Relaxed surfaces of Cu4Ni2Sn5 (C2/c)

Miller indices refer to the conventional cell with roughly a = 10.8 Å, b = 7.2 Å, c = 9.7 Å, beta = 98.8°. A slab's termination, or an adsorbate's site, needn't be the most stable one. Unless it was free, the lattice is the bulk crystal's, which may come from another functional.

A (111) slab (32 Cu, 16 Ni and 40 Sn atoms), relaxed in RPBE:
88
Lattice="12.3603 0 0 -2.8438 13.0738 0 0 0 24.241" pbc="T T F"
Sn 6.847 1.694 7.474
Sn 5.699 8.187 7.521
Sn 9.88 3.064 7.626
Sn 8.569 9.626 7.596
Cu 0.221 12.175 7.982
Sn 3.055 3.497 8.092
Sn 1.692 10.054 8.107
Ni 2.848 12.44 8.141
Cu 0.316 3.517 8.398
Cu -1.021 9.994 8.36
Sn 5.24 11.729 8.513
Sn 6.501 5.28 8.593
Cu 11.593 1.256 8.857
Cu 10.181 7.809 8.907
Cu 7.805 11.976 9.001
Ni 3.975 9.464 9.126
Ni 5.341 3.021 9.193
Cu 9.096 5.42 9.204
Sn 2.804 7.219 9.52
Sn -1.938 12.351 9.506
Ni 7.989 3.166 9.57
Sn -0.662 5.826 9.562
Ni 6.639 9.707 9.58
Sn 4.129 0.716 9.675
Cu 1.755 4.902 10.049
Cu 6.818 0.879 10.115
Ni 10.663 3.41 10.12
Ni 9.342 9.978 10.084
Cu 5.438 7.45 10.172
Cu 4.361 5.106 10.365
Sn 9.455 1.055 10.492
Sn 8.076 7.647 10.546
Cu 3.039 11.549 10.482
Sn 0.628 2.522 10.894
Cu 3.324 2.886 11.046
Sn -0.721 9.173 10.961
Cu 1.988 9.323 11.057
Cu 2.245 0.524 11.63
Sn 6.174 3.16 11.623
Cu 0.852 7.024 11.588
Sn 4.789 9.694 11.619
Sn 7.667 11.108 11.618
Sn 9.166 4.512 11.871
Ni -0.313 4.745 12.098
Ni -1.84 11.322 12.143
Sn 1.041 11.554 12.37
Cu 10.806 2.469 12.611
Sn 2.54 4.959 12.623
Sn 5.418 6.373 12.622
Sn 4.033 12.907 12.618
Cu 9.355 9.042 12.653
Cu 9.727 0.107 13.195
Cu 8.219 6.744 13.184
Sn 0.063 0.471 13.347
Sn -1.433 6.893 13.28
Sn 3.596 1.937 13.749
Sn 2.131 8.42 13.695
Cu 7.168 4.517 13.759
Cu 5.846 10.96 13.876
Cu 6.233 2.114 14.126
Cu 4.769 8.616 14.069
Ni -0.456 12.657 14.121
Ni 0.865 6.088 14.157
Cu 8.452 11.164 14.192
Sn 8.922 2.277 14.566
Sn -0.215 3.716 14.735
Ni 3.568 6.36 14.661
Sn 7.403 8.847 14.721
Sn -1.491 10.24 14.679
Ni 2.218 12.901 14.671
Cu 1.111 10.646 15.037
Ni 4.866 13.046 15.048
Ni 6.232 6.602 15.115
Cu 2.402 4.091 15.24
Cu 0.026 8.257 15.334
Cu 1.457 1.737 15.384
Sn 3.706 10.787 15.648
Sn 4.967 4.337 15.728
Cu -2.469 12.55 15.843
Cu -1.133 6.072 15.881
Ni 7.359 3.626 16.1
Sn 8.515 6.012 16.134
Sn 7.152 12.569 16.149
Cu 9.986 3.891 16.259
Sn 1.638 6.44 16.645
Sn 0.327 13.002 16.615
Sn 4.508 7.879 16.72
Sn 6.204 1.298 16.767

A (111) slab with H added as an adsorbate (32 Cu, 1 H, 16 Ni and 40 Sn atoms), relaxed in RPBE with the first 45 atoms held:
89
Lattice="12.3603 0 0 -2.8438 13.0738 0 0 0 24.241" pbc="T T F"
Sn 6.847 1.694 6.224
Sn 5.699 8.187 6.271
Sn 8.569 9.626 6.346
Sn 9.88 3.064 6.376
Cu 0.221 12.175 6.732
Sn 3.055 3.497 6.842
Sn 1.692 10.054 6.857
Ni 2.848 12.44 6.891
Cu 0.316 3.517 7.148
Cu -1.021 9.994 7.11
Sn 6.501 5.28 7.343
Sn 5.24 11.729 7.263
Cu 11.593 1.256 7.607
Cu 10.181 7.809 7.657
Cu 7.805 11.976 7.751
Ni 5.341 3.021 7.943
Ni 3.975 9.464 7.876
Cu 9.096 5.42 7.954
Ni 7.989 3.166 8.32
Sn -0.662 5.826 8.312
Sn 2.804 7.219 8.27
Ni 6.639 9.707 8.33
Sn -1.938 12.351 8.256
Sn 4.129 0.716 8.425
Cu 1.755 4.902 8.799
Ni 9.342 9.978 8.834
Cu 6.818 0.879 8.865
Ni 10.663 3.41 8.87
Cu 5.438 7.45 8.922
Cu 4.361 5.106 9.115
Sn 9.455 1.055 9.242
Cu 3.039 11.549 9.232
Sn 8.076 7.647 9.296
Sn 0.628 2.522 9.644
Sn -0.721 9.173 9.711
Cu 3.324 2.886 9.796
Cu 1.988 9.323 9.807
Cu 0.852 7.024 10.338
Cu 2.245 0.524 10.38
Sn 6.174 3.16 10.373
Sn 4.789 9.694 10.369
Sn 7.667 11.108 10.368
Sn 9.166 4.512 10.621
Ni -0.313 4.745 10.848
Ni -1.84 11.322 10.893
Sn 1.048 11.557 11.118
Cu 10.841 2.473 11.345
Sn 2.536 4.952 11.378
Sn 5.407 6.355 11.369
Cu 9.352 9.049 11.406
Sn 4.041 12.918 11.369
Cu 9.735 0.108 11.928
Cu 8.202 6.762 11.893
Sn -1.427 6.895 12.011
Sn 0.068 0.47 12.105
Sn 3.608 1.946 12.518
Cu 7.193 4.518 12.541
Sn 2.126 8.399 12.456
Cu 5.842 10.973 12.619
Cu 4.758 8.619 12.807
Cu 6.242 2.129 12.912
Ni 0.85 6.053 12.919
Cu 8.458 11.168 12.942
Ni -0.451 12.661 12.863
Sn 8.934 2.309 13.225
Ni 3.57 6.346 13.428
Sn -1.485 10.241 13.427
Ni 2.211 12.892 13.389
Sn 7.377 8.871 13.467
Sn -0.25 3.691 13.558
Ni 7.72 0.012 13.797
Cu 1.119 10.631 13.781
Ni 6.228 6.603 13.852
Cu 2.413 4.086 13.995
Cu 1.46 1.73 14.145
Cu 0.006 8.236 14.077
Sn 3.716 10.808 14.391
Sn 5.006 4.328 14.508
Cu -1.145 6.033 14.62
Cu -2.464 12.544 14.602
Sn 8.537 6.062 14.764
Ni 7.433 3.58 14.909
Sn 7.158 12.572 14.881
Cu 9.931 3.851 15.136
Sn 1.633 6.45 15.395
Sn 0.324 12.968 15.365
Sn 6.169 1.249 15.532
Sn 4.523 7.888 15.459
H 8.519 3.454 16.066

A (111) slab with H added as an adsorbate (32 Cu, 1 H, 16 Ni and 40 Sn atoms), relaxed in RPBE with the first 45 atoms held:
89
Lattice="12.3603 0 0 -2.8438 13.0738 0 0 0 24.241" pbc="T T F"
Sn 6.847 1.694 6.224
Sn 5.699 8.187 6.271
Sn 8.569 9.626 6.346
Sn 9.88 3.064 6.376
Cu 0.221 12.175 6.732
Sn 3.055 3.497 6.842
Sn 1.692 10.054 6.857
Ni 2.848 12.44 6.891
Cu 0.316 3.517 7.148
Cu -1.021 9.994 7.11
Sn 6.501 5.28 7.343
Sn 5.24 11.729 7.263
Cu 11.593 1.256 7.607
Cu 10.181 7.809 7.657
Cu 7.805 11.976 7.751
Ni 5.341 3.021 7.943
Ni 3.975 9.464 7.876
Cu 9.096 5.42 7.954
Ni 7.989 3.166 8.32
Sn -0.662 5.826 8.312
Sn 2.804 7.219 8.27
Ni 6.639 9.707 8.33
Sn -1.938 12.351 8.256
Sn 4.129 0.716 8.425
Cu 1.755 4.902 8.799
Ni 9.342 9.978 8.834
Cu 6.818 0.879 8.865
Ni 10.663 3.41 8.87
Cu 5.438 7.45 8.922
Cu 4.361 5.106 9.115
Sn 9.455 1.055 9.242
Cu 3.039 11.549 9.232
Sn 8.076 7.647 9.296
Sn 0.628 2.522 9.644
Sn -0.721 9.173 9.711
Cu 3.324 2.886 9.796
Cu 1.988 9.323 9.807
Cu 0.852 7.024 10.338
Cu 2.245 0.524 10.38
Sn 6.174 3.16 10.373
Sn 4.789 9.694 10.369
Sn 7.667 11.108 10.368
Sn 9.166 4.512 10.621
Ni -0.313 4.745 10.848
Ni -1.84 11.322 10.893
Sn 1.05 11.568 11.104
Sn 4.069 12.902 11.341
Cu 10.812 2.464 11.376
Sn 2.547 4.958 11.374
Sn 5.413 6.364 11.36
Cu 9.367 9.07 11.441
Cu 8.212 6.759 11.93
Cu 9.752 0.11 11.976
Sn -1.434 6.9 12.015
Sn 0.091 0.461 12.075
Sn 2.138 8.411 12.435
Cu 7.173 4.519 12.506
Sn 3.52 1.942 12.59
Cu 5.836 10.96 12.587
Cu 4.775 8.603 12.8
Cu 6.191 2.118 12.852
Ni 0.863 6.095 12.901
Ni -0.439 12.65 12.864
Cu 8.455 11.196 12.972
Sn 8.901 2.265 13.328
Ni 3.559 6.359 13.414
Ni 2.237 12.882 13.35
Sn -0.222 3.735 13.476
Sn 7.394 8.869 13.488
Sn -1.509 10.313 13.515
Cu 1.13 10.62 13.738
Ni 6.237 6.61 13.848
Ni 4.845 13.057 13.784
Cu 2.382 4.095 14.003
Cu -0.001 8.275 14.053
Cu 1.423 1.721 14.303
Sn 3.714 10.775 14.378
Sn 4.964 4.35 14.463
Cu -1.147 6.094 14.619
Cu -2.598 12.643 14.663
Ni 7.349 3.638 14.848
Sn 8.5 6.027 14.889
Cu 9.973 3.915 14.985
Sn 7.027 12.362 14.952
H 0.345 1.051 15.396
Sn 1.629 6.473 15.382
Sn 0.427 12.87 15.365
Sn 6.182 1.31 15.481
Sn 4.519 7.886 15.459

A (111) slab with H added as an adsorbate (32 Cu, 1 H, 16 Ni and 40 Sn atoms), relaxed in RPBE with the first 45 atoms held:
89
Lattice="12.3603 0 0 -2.8438 13.0738 0 0 0 24.241" pbc="T T F"
Sn 6.847 1.694 6.224
Sn 5.699 8.187 6.271
Sn 8.569 9.626 6.346
Sn 9.88 3.064 6.376
Cu 0.221 12.175 6.732
Sn 3.055 3.497 6.842
Sn 1.692 10.054 6.857
Ni 2.848 12.44 6.891
Cu 0.316 3.517 7.148
Cu -1.021 9.994 7.11
Sn 6.501 5.28 7.343
Sn 5.24 11.729 7.263
Cu 11.593 1.256 7.607
Cu 10.181 7.809 7.657
Cu 7.805 11.976 7.751
Ni 5.341 3.021 7.943
Ni 3.975 9.464 7.876
Cu 9.096 5.42 7.954
Ni 7.989 3.166 8.32
Sn -0.662 5.826 8.312
Sn 2.804 7.219 8.27
Ni 6.639 9.707 8.33
Sn -1.938 12.351 8.256
Sn 4.129 0.716 8.425
Cu 1.755 4.902 8.799
Ni 9.342 9.978 8.834
Cu 6.818 0.879 8.865
Ni 10.663 3.41 8.87
Cu 5.438 7.45 8.922
Cu 4.361 5.106 9.115
Sn 9.455 1.055 9.242
Cu 3.039 11.549 9.232
Sn 8.076 7.647 9.296
Sn 0.628 2.522 9.644
Sn -0.721 9.173 9.711
Cu 3.324 2.886 9.796
Cu 1.988 9.323 9.807
Cu 0.852 7.024 10.338
Cu 2.245 0.524 10.38
Sn 6.174 3.16 10.373
Sn 4.789 9.694 10.369
Sn 7.667 11.108 10.368
Sn 9.166 4.512 10.621
Ni -0.313 4.745 10.848
Ni -1.84 11.322 10.893
Sn 1.041 11.568 11.094
Cu 10.812 2.46 11.333
Sn 2.564 4.956 11.37
Sn 5.432 6.371 11.37
Cu 9.36 9.039 11.395
Sn 4.04 12.902 11.37
Cu 8.23 6.747 11.939
Cu 9.777 0.111 11.953
Sn -1.422 6.89 12.037
Sn 0.112 0.521 12.177
Sn 2.158 8.396 12.436
Sn 3.601 1.92 12.468
Cu 7.184 4.515 12.512
Cu 5.862 10.971 12.606
Cu 4.79 8.618 12.809
Cu 6.241 2.11 12.874
Ni 0.883 6.068 12.903
Cu 8.485 11.172 12.916
Ni -0.421 12.641 12.891
Sn 8.943 2.279 13.285
Ni 3.592 6.355 13.424
Sn -1.466 10.228 13.41
Sn -0.181 3.687 13.455
Sn 7.418 8.875 13.473
Ni 2.2 12.925 13.455
Cu 1.153 10.626 13.704
Ni 4.883 13.063 13.788
Ni 6.27 6.628 13.857
Cu 2.437 4.101 14.001
Cu 0.04 8.247 14.064
Cu 1.505 1.728 14.24
Sn 3.733 10.795 14.377
Sn 5.026 4.363 14.46
Cu -1.107 6.053 14.626
Cu -2.457 12.489 14.614
Ni 7.389 3.581 14.853
Sn 8.532 5.977 14.876
Sn 7.154 12.506 14.894
Cu 10.023 3.868 14.996
Sn 1.661 6.478 15.386
Sn 6.208 1.278 15.512
H 2.532 1.914 15.467
Sn 4.547 7.899 15.461
Sn 0.297 12.966 15.492

A (111) slab with S added as an adsorbate (32 Cu, 16 Ni, 1 S and 40 Sn atoms), relaxed in RPBE with the first 45 atoms held:
89
Lattice="12.3603 0 0 -2.8438 13.0738 0 0 0 24.241" pbc="T T F"
Sn 6.847 1.694 6.224
Sn 5.699 8.187 6.271
Sn 8.569 9.626 6.346
Sn 9.88 3.064 6.376
Cu 0.221 12.175 6.732
Sn 3.055 3.497 6.842
Sn 1.692 10.054 6.857
Ni 2.848 12.44 6.891
Cu 0.316 3.517 7.148
Cu -1.021 9.994 7.11
Sn 6.501 5.28 7.343
Sn 5.24 11.729 7.263
Cu 11.593 1.256 7.607
Cu 10.181 7.809 7.657
Cu 7.805 11.976 7.751
Ni 5.341 3.021 7.943
Ni 3.975 9.464 7.876
Cu 9.096 5.42 7.954
Ni 7.989 3.166 8.32
Sn -0.662 5.826 8.312
Sn 2.804 7.219 8.27
Ni 6.639 9.707 8.33
Sn -1.938 12.351 8.256
Sn 4.129 0.716 8.425
Cu 1.755 4.902 8.799
Ni 9.342 9.978 8.834
Cu 6.818 0.879 8.865
Ni 10.663 3.41 8.87
Cu 5.438 7.45 8.922
Cu 4.361 5.106 9.115
Sn 9.455 1.055 9.242
Cu 3.039 11.549 9.232
Sn 8.076 7.647 9.296
Sn 0.628 2.522 9.644
Sn -0.721 9.173 9.711
Cu 3.324 2.886 9.796
Cu 1.988 9.323 9.807
Cu 0.852 7.024 10.338
Cu 2.245 0.524 10.38
Sn 6.174 3.16 10.373
Sn 4.789 9.694 10.369
Sn 7.667 11.108 10.368
Sn 9.166 4.512 10.621
Ni -0.313 4.745 10.848
Ni -1.84 11.322 10.893
Sn 1.05 11.549 11.112
Cu 10.833 2.463 11.317
Sn 2.555 4.966 11.37
Sn 5.428 6.351 11.374
Cu 9.355 9.038 11.417
Sn 4.042 12.925 11.374
Cu 9.732 0.128 11.933
Cu 8.196 6.743 11.902
Sn -1.429 6.884 12
Sn 0.07 0.478 12.111
Sn 3.611 1.943 12.514
Sn 2.124 8.4 12.455
Cu 7.222 4.503 12.607
Cu 5.833 11.002 12.608
Cu 4.752 8.628 12.802
Ni -0.449 12.659 12.849
Cu 6.249 2.122 12.931
Ni 0.857 6.057 12.912
Cu 8.464 11.181 12.936
Sn 8.979 2.338 13.264
Ni 3.585 6.355 13.428
Sn 7.361 8.898 13.436
Sn -1.482 10.241 13.421
Ni 2.189 12.864 13.354
Sn -0.227 3.688 13.5
Ni 7.711 0.035 13.812
Ni 6.262 6.639 13.844
Cu 1.121 10.615 13.794
Cu 2.43 4.086 13.979
Cu 1.477 1.731 14.148
Cu 0.005 8.233 14.08
Sn 3.725 10.815 14.397
Sn 5.044 4.356 14.477
Cu -1.153 6.035 14.589
Cu -2.47 12.545 14.602
Sn 7.153 12.569 14.879
Ni 7.334 3.345 14.994
Sn 8.541 6.04 14.955
Cu 10.128 3.756 15.22
Sn 1.656 6.458 15.383
Sn 0.275 12.91 15.368
Sn 6.047 1.129 15.542
Sn 4.554 7.895 15.464
S 8.488 4.097 16.714

A (111) slab with S added as an adsorbate (32 Cu, 16 Ni, 1 S and 40 Sn atoms), relaxed in RPBE with the first 45 atoms held:
89
Lattice="12.3603 0 0 -2.8438 13.0738 0 0 0 24.241" pbc="T T F"
Sn 6.847 1.694 6.224
Sn 5.699 8.187 6.271
Sn 8.569 9.626 6.346
Sn 9.88 3.064 6.376
Cu 0.221 12.175 6.732
Sn 3.055 3.497 6.842
Sn 1.692 10.054 6.857
Ni 2.848 12.44 6.891
Cu 0.316 3.517 7.148
Cu -1.021 9.994 7.11
Sn 6.501 5.28 7.343
Sn 5.24 11.729 7.263
Cu 11.593 1.256 7.607
Cu 10.181 7.809 7.657
Cu 7.805 11.976 7.751
Ni 5.341 3.021 7.943
Ni 3.975 9.464 7.876
Cu 9.096 5.42 7.954
Ni 7.989 3.166 8.32
Sn -0.662 5.826 8.312
Sn 2.804 7.219 8.27
Ni 6.639 9.707 8.33
Sn -1.938 12.351 8.256
Sn 4.129 0.716 8.425
Cu 1.755 4.902 8.799
Ni 9.342 9.978 8.834
Cu 6.818 0.879 8.865
Ni 10.663 3.41 8.87
Cu 5.438 7.45 8.922
Cu 4.361 5.106 9.115
Sn 9.455 1.055 9.242
Cu 3.039 11.549 9.232
Sn 8.076 7.647 9.296
Sn 0.628 2.522 9.644
Sn -0.721 9.173 9.711
Cu 3.324 2.886 9.796
Cu 1.988 9.323 9.807
Cu 0.852 7.024 10.338
Cu 2.245 0.524 10.38
Sn 6.174 3.16 10.373
Sn 4.789 9.694 10.369
Sn 7.667 11.108 10.368
Sn 9.166 4.512 10.621
Ni -0.313 4.745 10.848
Ni -1.84 11.322 10.893
Sn 1.024 11.56 11.112
Sn 4.056 12.914 11.33
Cu 10.811 2.453 11.369
Sn 2.561 4.975 11.355
Sn 5.432 6.373 11.361
Cu 9.354 9.06 11.416
Cu 8.22 6.759 11.933
Cu 9.744 0.113 11.969
Sn -1.429 6.899 12.029
Sn 0.107 0.479 12.139
Sn 2.144 8.409 12.434
Sn 3.53 1.955 12.507
Cu 7.173 4.523 12.494
Cu 5.836 10.963 12.573
Cu 4.789 8.608 12.8
Cu 6.195 2.132 12.869
Ni 0.873 6.081 12.9
Cu 8.459 11.208 12.961
Ni -0.426 12.651 12.951
Sn 8.909 2.249 13.332
Ni 2.194 12.923 13.291
Ni 3.585 6.375 13.401
Sn -1.503 10.262 13.441
Sn -0.19 3.707 13.459
Sn 7.403 8.878 13.496
Cu 1.124 10.603 13.749
Ni 4.784 13.053 13.775
Ni 6.264 6.603 13.859
Cu 2.412 4.133 13.961
Cu 0.015 8.259 14.064
Cu 1.525 1.749 14.295
Sn 3.724 10.755 14.356
Sn 4.973 4.354 14.475
Cu -1.112 6.069 14.627
Cu -2.638 12.527 14.717
Ni 7.372 3.662 14.829
Sn 8.544 6.029 14.883
Sn 6.974 12.344 14.931
Cu 10.001 3.893 14.976
Sn 1.658 6.479 15.38
Sn 6.225 1.334 15.509
Sn 4.548 7.892 15.455
Sn 0.608 12.692 15.508
S 1.236 0.693 16.275
